Relaxed surfaces of MnCoO2 (R-3m)

Miller indices refer to the conventional cell with roughly a = 3.1 Å, c = 14.9 Å. A slab's termination, or an adsorbate's site, needn't be the most stable one. Unless it was free, the lattice is the bulk crystal's, which may come from another functional.

A (10-14) slab with O added as an adsorbate (8 Co, 8 Mn and 17 O atoms, net moment 2.1 μB), relaxed in RPBE with the first 16 atoms held:
33
Lattice="-6.1881 0 0 -3.094 -6.1495 0 0 0 20.956" pbc="T T F"
O -7.735 -4.587 5.937
O -4.641 -4.587 5.937
O -4.641 -1.538 5.901
O -1.547 -1.538 5.901
Mn -6.188 -6.139 5.958
Mn -3.094 -6.139 5.958
Co -6.188 -3.019 5.969
Co -3.094 -3.019 5.969
Mn -7.735 -4.615 8.095
Mn -4.641 -4.615 8.095
Co -4.641 -1.539 8.106
Co -1.547 -1.539 8.106
O -6.188 -0.025 8.138
O -3.094 -0.025 8.138
O -6.188 -3.05 8.164
O -3.094 -3.05 8.164
O -1.594 -1.502 10.215
O -7.646 -4.655 10.278
O -4.55 -4.571 10.273
Mn -6.236 -3.049 10.303
Co -3.138 -6.12 10.355
Mn -3.122 -2.98 10.371
O -4.759 -1.526 10.41
Co -3.046 -0.041 10.368
O -6.102 -6.102 12.478
Co -4.585 -4.651 12.491
Co -7.621 -4.595 12.482
O -2.974 -3.11 12.49
O -2.989 -5.806 12.552
O -6.07 -3.372 12.601
Mn -5.649 -1.512 12.562
Mn -2.748 -1.533 13.311
O -2.695 -1.531 14.912

A (10-14) slab (8 Co, 8 Mn and 16 O atoms), relaxed in RPBE with the first 16 atoms held:
32
Lattice="-6.1881 0 0 -3.094 -6.1495 0 0 0 20.956" pbc="T T F"
O -7.735 -4.587 5.937
O -4.641 -4.587 5.937
O -4.641 -1.538 5.901
O -1.547 -1.538 5.901
Mn -6.188 -6.139 5.958
Mn -3.094 -6.139 5.958
Co -6.188 -3.019 5.969
Co -3.094 -3.019 5.969
Mn -7.735 -4.615 8.095
Mn -4.641 -4.615 8.095
Co -4.641 -1.539 8.106
Co -1.547 -1.539 8.106
O -6.188 -0.025 8.138
O -3.094 -0.025 8.138
O -6.188 -3.05 8.164
O -3.094 -3.05 8.164
Co -6.205 -6.133 10.347
Co -3.113 -6.134 10.346
O -7.734 -4.625 10.289
O -4.64 -4.623 10.291
O -4.639 -1.495 10.317
O -1.545 -1.495 10.318
Mn -6.197 -3.059 10.366
Mn -3.102 -3.059 10.366
Co -7.746 -4.651 12.488
Co -4.647 -4.645 12.49
O -6.032 -3.097 12.517
O -2.937 -3.096 12.518
Mn -4.689 -1.515 12.503
Mn -1.595 -1.514 12.506
O -6.337 -6.144 12.566
O -3.243 -6.142 12.566

A (10-14) slab with CO added as an adsorbate (1 C, 8 Co, 8 Mn and 17 O atoms), relaxed in RPBE with the first 16 atoms held:
34
Lattice="-6.1881 0 0 -3.094 -6.1495 0 0 0 20.956" pbc="T T F"
O -7.735 -4.587 5.937
O -4.641 -4.587 5.937
O -4.641 -1.538 5.901
O -1.547 -1.538 5.901
Mn -6.188 -6.139 5.958
Mn -3.094 -6.139 5.958
Co -6.188 -3.019 5.969
Co -3.094 -3.019 5.969
Mn -7.735 -4.615 8.095
Mn -4.641 -4.615 8.095
Co -4.641 -1.539 8.106
Co -1.547 -1.539 8.106
O -6.188 -0.025 8.138
O -3.094 -0.025 8.138
O -6.188 -3.05 8.164
O -3.094 -3.05 8.164
O -4.643 -4.626 10.147
O -7.74 -4.62 10.17
O -4.636 -1.507 10.303
O -1.542 -1.519 10.304
Co -6.191 -6.087 10.371
Co -3.091 -6.091 10.368
Mn -6.189 -3.108 10.37
Mn -3.093 -3.108 10.373
Mn -1.538 -1.547 12.5
Mn -4.635 -1.434 12.501
O -3.073 -0.158 12.529
O -6.16 -2.835 12.552
O -3.107 -2.829 12.584
O -6.197 -0.158 12.556
Co -5.726 -4.591 13.188
Co -3.486 -4.586 13.185
C -4.673 -4.598 14.756
O -4.629 -4.62 15.936

A (10-14) slab with CO added as an adsorbate (1 C, 8 Co, 8 Mn and 17 O atoms, net moment 2 μB), relaxed in RPBE with the first 16 atoms held:
34
Lattice="-6.1881 0 0 -3.094 -6.1495 0 0 0 20.956" pbc="T T F"
O -7.735 -4.587 5.937
O -4.641 -4.587 5.937
O -4.641 -1.538 5.901
O -1.547 -1.538 5.901
Mn -6.188 -6.139 5.958
Mn -3.094 -6.139 5.958
Co -6.188 -3.019 5.969
Co -3.094 -3.019 5.969
Mn -7.735 -4.615 8.095
Mn -4.641 -4.615 8.095
Co -4.641 -1.539 8.106
Co -1.547 -1.539 8.106
O -6.188 -0.025 8.138
O -3.094 -0.025 8.138
O -6.188 -3.05 8.164
O -3.094 -3.05 8.164
O -7.673 -4.57 10.197
O -4.583 -4.592 10.321
Mn -6.203 -3.054 10.292
Mn -3.073 -3.066 10.329
O -4.755 -1.592 10.349
Co -9.222 -6.099 10.37
O -1.624 -1.43 10.449
Co -3.194 -0.014 10.51
Co -4.297 -4.499 12.434
O -2.638 -3.154 12.398
O -6.653 -5.993 12.517
Mn -1.844 -1.428 12.52
Co -7.053 -4.049 12.574
Mn -4.956 -1.27 12.568
O -0.455 -0.103 12.606
O -5.459 -3.111 13.042
C -1.915 -1.53 14.422
O -1.969 -1.582 15.574

A (10-14) slab (8 Co, 8 Mn and 16 O atoms), relaxed in RPBE with the first 16 atoms held:
32
Lattice="-6.1881 0 0 -3.094 -6.1495 0 0 0 20.956" pbc="T T F"
O -7.735 -4.587 5.937
O -4.641 -4.587 5.937
O -4.641 -1.538 5.901
O -1.547 -1.538 5.901
Mn -6.188 -6.139 5.958
Mn -3.094 -6.139 5.958
Co -6.188 -3.019 5.969
Co -3.094 -3.019 5.969
Mn -7.735 -4.615 8.095
Mn -4.641 -4.615 8.095
Co -4.641 -1.539 8.106
Co -1.547 -1.539 8.106
O -6.188 -0.025 8.138
O -3.094 -0.025 8.138
O -6.188 -3.05 8.164
O -3.094 -3.05 8.164
O -7.68 -4.591 10.188
O -4.584 -4.595 10.184
Mn -6.229 -3.079 10.336
Mn -3.135 -3.09 10.336
Co -6.178 -6.032 10.439
Co -3.078 -6.031 10.434
O -4.772 -1.567 10.444
O -1.682 -1.57 10.445
Mn -4.714 -1.384 12.565
Mn -1.612 -1.384 12.563
O -3.175 -0.009 12.577
O -0.082 0 12.592
Co -6.3 -4.233 12.852
Co -3.205 -4.244 12.906
O -4.779 -3.218 13.262
O -1.687 -3.216 13.265
